Relaxed structures: P-3m1 CaCd2As2(10-11) on F-43m InP(100)

3 cells of CaCd2As2(10-11) on 6 of InP(100), with [2-1-1-3] along [01-1]; the film is strained by +1.6% and −4.3% in the plane and +1.2% along its normal. The learned potential PET-MAD placed the film on the substrate, for up to three pairs of terminations. DFT then relaxed up to 6 Å on each side of the interface, with the rest of the substrate held and the rest of the film rigid, and the same atoms of each slab alone.

The interface (42 As, 21 Ca, 42 Cd, 48 In and 48 P atoms), relaxed in r2SCAN+rVV10:
201
Lattice="0 8.3241 0 -12.4861 -4.162 0 0 0 60.48" pbc="T T F"
In -8.325 0.005 7.633
In -0.001 0.005 7.633
In -4.163 4.167 7.633
P -8.323 -2.378 7.838
P -4.161 1.784 7.838
P -8.323 2.387 7.84
P 0.001 2.387 7.84
P 0.001 5.946 7.838
P -4.161 6.549 7.84
In -10.404 -2.082 9.393
In -6.247 -2.082 9.394
In -10.409 2.08 9.394
In -6.242 2.08 9.393
In -2.084 2.08 9.394
In -2.08 6.242 9.393
P -10.398 -0.002 10.882
P -6.25 -0.001 10.881
P -2.074 -0.002 10.882
P -10.412 4.161 10.881
P -6.236 4.16 10.882
P -2.088 4.161 10.881
In -8.324 0 12.345
In -4.162 0 12.345
In 0 0 12.345
In -8.324 4.162 12.345
In -4.162 4.162 12.345
In 0 4.162 12.345
P -8.324 -2.081 13.816
P -8.324 2.081 13.816
P -4.162 2.081 13.816
P 0 2.081 13.816
P -4.162 6.243 13.816
P 0 6.243 13.816
In -10.405 -2.081 15.288
In -6.243 -2.081 15.288
In -10.405 2.081 15.288
In -6.243 2.081 15.288
In -2.081 2.081 15.288
In -2.081 6.243 15.288
P -10.405 0 16.759
P -6.243 0 16.759
P -2.081 0 16.759
P -10.405 4.162 16.759
P -6.243 4.162 16.759
P -2.081 4.162 16.759
In -8.324 0 18.231
In -4.162 0 18.231
In 0 0 18.231
In -8.324 4.162 18.231
In -4.162 4.162 18.231
In 0 4.162 18.231
P -8.324 -2.081 19.702
P -8.324 2.081 19.702
P -4.162 2.081 19.702
P 0 2.081 19.702
P -4.162 6.243 19.702
P 0 6.243 19.702
In -10.405 -2.081 21.174
In -6.243 -2.081 21.174
In -10.405 2.081 21.174
In -6.243 2.081 21.174
In -2.081 2.081 21.174
In -2.081 6.243 21.174
P -10.405 0 22.645
P -6.243 0 22.645
P -2.081 0 22.645
P -10.405 4.162 22.645
P -6.243 4.162 22.645
P -2.081 4.162 22.645
In -8.324 0 24.117
In -4.162 0 24.117
In 0 0 24.117
In -8.324 4.162 24.117
In -4.162 4.162 24.117
In 0 4.162 24.117
P -4.072 6.247 25.546
P -8.339 -2.096 25.595
P -12.394 2.069 25.579
P -8.389 2.064 25.579
P -4.232 2.084 25.619
P -0.014 2.12 25.603
In -6.158 6.201 26.948
In -1.975 6.209 27.016
In -10.432 -1.953 27.11
In -6.376 1.987 27.09
In -2.127 2.321 27.057
In -10.381 2.088 27.182
P -1.847 0.115 28.316
P -6.019 4.084 28.531
P -6.562 -0.211 28.599
P -10.576 4.228 28.595
P -2.417 4.347 28.698
P -10.246 0.015 28.753
In -4.166 -0.059 29.091
In -8.244 4.838 29.364
In -0.11 4.223 29.609
Cd -1.005 0.502 30.701
Cd -5.439 2.65 30.707
Cd -9.804 3 30.892
As -7.745 1.491 31.522
As -12.194 2.393 31.532
As -3.667 0.217 31.664
Ca -2.414 5.746 31.689
Ca -6.305 -1.127 31.78
As -8.84 -2.687 31.941
Ca -10.229 -0.067 31.858
As -0.493 2.855 31.967
As -4.818 4.568 32.385
Cd -11.339 -3.29 32.788
Cd -3.061 2.609 32.887
Cd -7.255 3.785 33.046
Cd -7.877 1.074 34.191
Cd -12.088 2.261 34.184
Cd -3.765 -0.389 34.273
As -6.262 -1.002 34.897
As -10.347 0.315 34.898
As -2.088 5.893 34.902
Ca -0.499 3.232 35.203
Ca -8.839 -2.294 35.274
Ca -4.704 4.66 35.305
As -11.48 -3.607 35.46
As -3.142 1.999 35.555
As -7.334 3.417 35.69
Cd -1.496 -0.031 36.281
Cd -5.658 1.357 36.281
Cd -9.82 2.744 36.281
Cd -6.282 -1.374 37.58
Cd -10.444 0.013 37.58
Cd -2.12 5.562 37.58
As -8.764 -2.018 38.285
As -0.44 3.531 38.285
As -4.602 4.919 38.285
Ca -11.402 -3.278 38.632
Ca -3.078 2.271 38.632
Ca -7.24 3.659 38.632
As -1.553 -0.378 38.979
As -5.715 1.009 38.979
As -9.877 2.396 38.979
Cd -4.037 -1.022 39.683
Cd -8.199 0.366 39.683
Cd -12.361 1.753 39.683
Cd -8.822 -2.365 40.983
Cd -0.498 3.184 40.983
Cd -4.66 4.572 40.983
As -11.304 -3.009 41.688
As -2.98 2.54 41.688
As -7.142 3.928 41.688
Ca -1.456 -0.107 42.035
Ca -5.618 1.28 42.035
Ca -9.78 2.668 42.035
As -8.255 0.018 42.382
As -12.417 1.405 42.382
As -4.093 6.955 42.382
Cd -6.577 -2.013 43.086
Cd -10.739 -0.625 43.086
Cd -2.415 4.924 43.086
Cd -11.363 -3.356 44.385
Cd -3.039 2.193 44.385
Cd -7.201 3.581 44.385
As -1.359 0.162 45.09
As -5.521 1.549 45.09
As -9.683 2.937 45.09
Ca -3.997 -1.098 45.437
Ca -8.159 0.289 45.437
Ca -12.321 1.677 45.437
As -10.796 -0.973 45.784
As -2.471 4.577 45.784
As -6.633 5.964 45.784
Cd -9.117 -3.004 46.488
Cd -0.793 2.546 46.488
Cd -4.955 3.933 46.488
Cd -1.417 -0.185 47.788
Cd -5.579 1.202 47.788
Cd -9.741 2.59 47.788
As -3.911 -0.793 48.442
As -8.073 0.594 48.442
As -12.235 1.981 48.442
Ca -6.562 -2.077 48.843
Ca -10.724 -0.69 48.843
Ca -2.4 4.859 48.843
As -0.883 2.184 49.166
As -5.045 3.571 49.166
As -9.207 4.958 49.166
Cd -3.364 1.558 49.957
Cd -7.526 2.945 49.957
Cd -11.688 4.332 49.957
Cd -4.038 -1.263 51.059
Cd -8.2 0.124 51.059
Cd -12.362 1.511 51.059
As -6.481 -1.792 51.965
As -10.643 -0.405 51.965
As -2.319 5.145 51.965
Ca -9.102 -3.023 52.133
Ca -0.778 2.526 52.133
Ca -4.94 3.913 52.133
As -3.385 1.28 52.655
As -7.547 2.667 52.655
As -11.709 4.054 52.655
Cd -5.889 0.609 52.87
Cd -10.051 1.997 52.87
Cd -1.727 7.546 52.87

The strained slab of P-3m1 CaCd2As2(10-11) alone (42 As, 21 Ca and 42 Cd atoms), relaxed in r2SCAN+rVV10:
105
Lattice="0 8.3241 0 -12.4861 -4.162 0 0 0 35.84" pbc="T T F"
Cd -1.191 0.574 7.094
Cd -5.355 1.962 7.095
Cd -9.516 3.349 7.095
As -3.699 -0.107 7.294
As -7.862 1.279 7.293
As -12.024 2.666 7.293
Ca -6.301 -1.33 7.833
Ca -10.464 0.058 7.833
Ca -2.139 5.606 7.834
As -8.917 -2.569 7.95
As -0.593 2.98 7.95
As -4.755 4.367 7.95
Cd -11.361 -3.082 8.879
Cd -3.037 2.464 8.878
Cd -7.199 3.855 8.879
Cd -3.701 -0.358 10.002
Cd -7.863 1.03 10.001
Cd -12.025 2.417 10.001
As -6.193 -1.001 10.785
As -10.355 0.386 10.784
As -2.031 5.936 10.785
Ca -8.832 -2.28 11.111
Ca -0.509 3.27 11.111
Ca -4.67 4.657 11.111
As -11.475 -3.557 11.498
As -3.151 1.993 11.498
As -7.313 3.38 11.498
Cd -1.487 -0.019 12.167
Cd -5.649 1.368 12.167
Cd -9.812 2.756 12.167
Cd -6.273 -1.363 13.467
Cd -10.435 0.025 13.467
Cd -2.111 5.574 13.467
As -8.755 -2.006 14.171
As -0.431 3.543 14.171
As -4.593 4.93 14.171
Ca -11.393 -3.266 14.519
Ca -3.069 2.283 14.519
Ca -7.231 3.67 14.519
As -1.544 -0.366 14.866
As -5.706 1.021 14.866
As -9.868 2.408 14.866
Cd -4.028 -1.01 15.57
Cd -8.19 0.377 15.57
Cd -12.352 1.765 15.57
Cd -8.814 -2.353 16.869
Cd -0.49 3.196 16.869
Cd -4.652 4.583 16.869
As -11.296 -2.997 17.574
As -2.971 2.552 17.574
As -7.133 3.939 17.574
Ca -1.448 -0.095 17.921
Ca -5.61 1.292 17.921
Ca -9.772 2.679 17.921
As -4.084 -1.357 18.268
As -8.246 0.03 18.268
As -12.409 1.417 18.268
Cd -6.568 -2.001 18.972
Cd -10.73 -0.614 18.972
Cd -2.406 4.936 18.972
Cd -11.354 -3.344 20.272
Cd -3.03 2.205 20.272
Cd -7.192 3.592 20.272
As -1.35 0.174 20.976
As -5.512 1.561 20.976
As -9.674 2.949 20.976
Ca -3.988 -1.086 21.323
Ca -8.15 0.301 21.323
Ca -12.312 1.688 21.323
As -10.787 -0.961 21.67
As -2.463 4.588 21.67
As -6.625 5.976 21.67
Cd -9.109 -2.992 22.375
Cd -0.785 2.557 22.375
Cd -4.947 3.945 22.375
Cd -1.409 -0.173 23.674
Cd -5.571 1.214 23.674
Cd -9.733 2.601 23.674
As -3.903 -0.782 24.328
As -8.065 0.606 24.328
As -12.227 1.993 24.328
Ca -6.553 -2.066 24.729
Ca -10.715 -0.678 24.729
Ca -2.391 4.871 24.729
As -0.875 2.196 25.053
As -5.037 3.583 25.053
As -9.199 4.97 25.053
Cd -3.355 1.569 25.843
Cd -7.517 2.957 25.843
Cd -11.679 4.344 25.843
Cd -4.029 -1.251 26.945
Cd -8.191 0.136 26.945
Cd -12.354 1.523 26.945
As -6.472 -1.78 27.851
As -10.635 -0.393 27.851
As -2.311 5.157 27.851
Ca -9.093 -3.011 28.02
Ca -0.769 2.538 28.02
Ca -4.931 3.925 28.02
As -3.376 1.291 28.542
As -7.538 2.679 28.542
As -11.7 4.066 28.542
Cd -5.881 0.621 28.757
Cd -10.043 2.008 28.757
Cd -1.719 7.558 28.757

The interface (42 As, 21 Ca, 42 Cd, 48 In and 48 P atoms), relaxed in r2SCAN+rVV10:
201
Lattice="0 8.3241 0 -12.4861 -4.162 0 0 0 60.48" pbc="T T F"
P -8.32 -2.136 6.797
P -12.482 2.026 6.797
P -4.158 2.026 6.797
In -9.93 -2.075 8.619
In -6.722 -2.071 8.63
In -10.884 2.091 8.63
In -5.768 2.087 8.619
In -2.56 2.091 8.63
In -1.606 6.25 8.619
P -10.405 0.005 10.028
P -6.248 0.008 10.031
P -2.081 0.005 10.028
P -10.41 4.17 10.031
P -6.243 4.167 10.028
P -2.086 4.17 10.031
In -8.328 0.025 11.526
In -4.164 -0.025 11.522
In -0.003 0.025 11.526
In -8.326 4.137 11.522
In -0.002 4.137 11.522
In -4.165 4.187 11.526
P -8.324 -2.081 12.99
P -8.324 2.081 12.99
P -4.162 2.081 12.99
P 0 2.081 12.99
P -4.162 6.243 12.99
P 0 6.243 12.99
In -10.405 -2.081 14.462
In -6.243 -2.081 14.462
In -10.405 2.081 14.462
In -6.243 2.081 14.462
In -2.081 2.081 14.462
In -2.081 6.243 14.462
P -10.405 0 15.933
P -6.243 0 15.933
P -2.081 0 15.933
P -10.405 4.162 15.933
P -6.243 4.162 15.933
P -2.081 4.162 15.933
In -8.324 0 17.405
In -4.162 0 17.405
In 0 0 17.405
In -8.324 4.162 17.405
In -4.162 4.162 17.405
In 0 4.162 17.405
P -8.324 -2.081 18.876
P -8.324 2.081 18.876
P -4.162 2.081 18.876
P 0 2.081 18.876
P -4.162 6.243 18.876
P 0 6.243 18.876
In -10.405 -2.081 20.348
In -6.243 -2.081 20.348
In -10.405 2.081 20.348
In -6.243 2.081 20.348
In -2.081 2.081 20.348
In -2.081 6.243 20.348
P -10.405 0 21.82
P -6.243 0 21.82
P -2.081 0 21.82
P -10.405 4.162 21.82
P -6.243 4.162 21.82
P -2.081 4.162 21.82
In -8.324 0 23.291
In -4.162 0 23.291
In 0 0 23.291
In -8.324 4.162 23.291
In -4.162 4.162 23.291
In 0 4.162 23.291
P -8.324 -2.081 24.762
P -8.324 2.081 24.762
P -4.162 2.081 24.762
P 0 2.081 24.762
P -4.162 6.243 24.762
P 0 6.243 24.762
In -6.236 -1.94 26.219
In -10.382 1.965 26.208
In -6.255 2.195 26.236
In -2.107 6.231 26.239
In -10.419 -2.092 26.263
In -2.061 2.051 26.276
P -10.4 4.061 27.604
P -6.167 4.312 27.635
P -2.012 4.158 27.74
P -10.453 -0.037 27.825
P -2.154 -0.038 27.778
P -6.291 0.132 27.756
In -8.29 4.271 29.012
In -12.466 3.714 29.092
In -4.101 4.035 29.173
In -0.038 4.948 29.192
In -8.337 -0.09 29.302
In -4.259 -0.025 29.297
P -7.793 2.266 30.597
P -12.073 -2.699 30.657
P -4.064 6.195 30.689
Cd -9.491 -2.233 30.903
Cd -5.571 3.261 31.391
Cd -1.866 2.396 31.474
As -9.069 3.334 32.234
As -0.096 0.195 32.546
As -4.106 1.37 32.46
As -5.392 5.797 32.626
Ca -6.851 0.322 32.71
Ca -11.247 1.682 32.843
Ca -2.626 7.175 32.888
As -1.233 4.525 32.988
As -9.544 -0.739 33.113
Cd -7.995 5.443 33.584
Cd -12.014 -1.56 33.844
Cd -3.686 3.96 33.783
Cd -8.433 2.65 34.86
Cd -4.213 1.265 35.113
Cd -0.052 -0.003 35.241
As -6.74 0.682 35.744
As -2.553 -0.755 35.827
As -10.899 2.068 35.8
Ca -9.357 -0.605 36.111
Ca -1.061 4.932 36.088
Ca -5.219 6.343 36.141
As -7.84 5.041 36.312
As -3.706 3.699 36.471
As -12.003 -1.802 36.566
Cd -2.019 1.68 37.164
Cd -6.181 3.068 37.164
Cd -10.344 4.455 37.164
Cd -6.805 0.337 38.464
Cd -10.967 1.724 38.464
Cd -2.643 7.273 38.464
As -5.125 -1.694 39.169
As -9.287 -0.307 39.169
As -0.963 5.242 39.169
Ca -11.925 -1.567 39.516
Ca -3.601 3.982 39.516
Ca -7.763 5.37 39.516
As -2.076 1.333 39.863
As -6.238 2.72 39.863
As -10.4 4.108 39.863
Cd -4.56 0.689 40.567
Cd -8.722 2.077 40.567
Cd -0.398 7.626 40.567
Cd -9.346 -0.654 41.867
Cd -1.022 4.895 41.867
Cd -5.184 6.283 41.867
As -11.828 -1.298 42.571
As -3.503 4.252 42.571
As -7.665 5.639 42.571
Ca -1.979 1.604 42.918
Ca -6.142 2.991 42.918
Ca -10.304 4.379 42.918
As -4.616 0.342 43.265
As -8.778 1.729 43.265
As -0.454 7.279 43.265
Cd -7.1 -0.302 43.97
Cd -11.262 1.086 43.97
Cd -2.938 6.635 43.97
Cd -11.886 -1.645 45.269
Cd -3.562 3.904 45.269
Cd -7.724 5.292 45.269
As -1.882 1.873 45.974
As -6.044 3.26 45.974
As -10.206 4.648 45.974
Ca -4.52 0.613 46.321
Ca -8.682 2.001 46.321
Ca -0.358 7.55 46.321
As -7.157 -0.649 46.668
As -11.319 0.738 46.668
As -2.995 6.288 46.668
Cd -9.641 -1.293 47.372
Cd -1.317 4.257 47.372
Cd -5.479 5.644 47.372
Cd -1.94 1.526 48.672
Cd -6.103 2.913 48.672
Cd -10.265 4.301 48.672
As -4.435 0.918 49.326
As -8.597 2.305 49.326
As -0.273 7.854 49.326
Ca -7.085 -0.366 49.726
Ca -11.247 1.021 49.726
Ca -2.923 6.57 49.726
As -9.731 -1.654 50.05
As -1.407 3.895 50.05
As -5.569 5.282 50.05
Cd -12.211 -2.281 50.841
Cd -3.887 3.269 50.841
Cd -8.049 4.656 50.841
Cd -4.561 0.448 51.942
Cd -8.723 1.835 51.942
Cd -0.399 7.385 51.942
As -7.005 -0.081 52.848
As -11.166 1.307 52.848
As -2.842 6.856 52.848
Ca -9.625 -1.312 53.017
Ca -1.301 4.237 53.017
Ca -5.463 5.625 53.017
As -12.232 -2.559 53.539
As -3.908 2.991 53.539
As -8.07 4.378 53.539
Cd -2.251 0.933 53.754
Cd -6.413 2.32 53.754
Cd -10.575 3.708 53.754
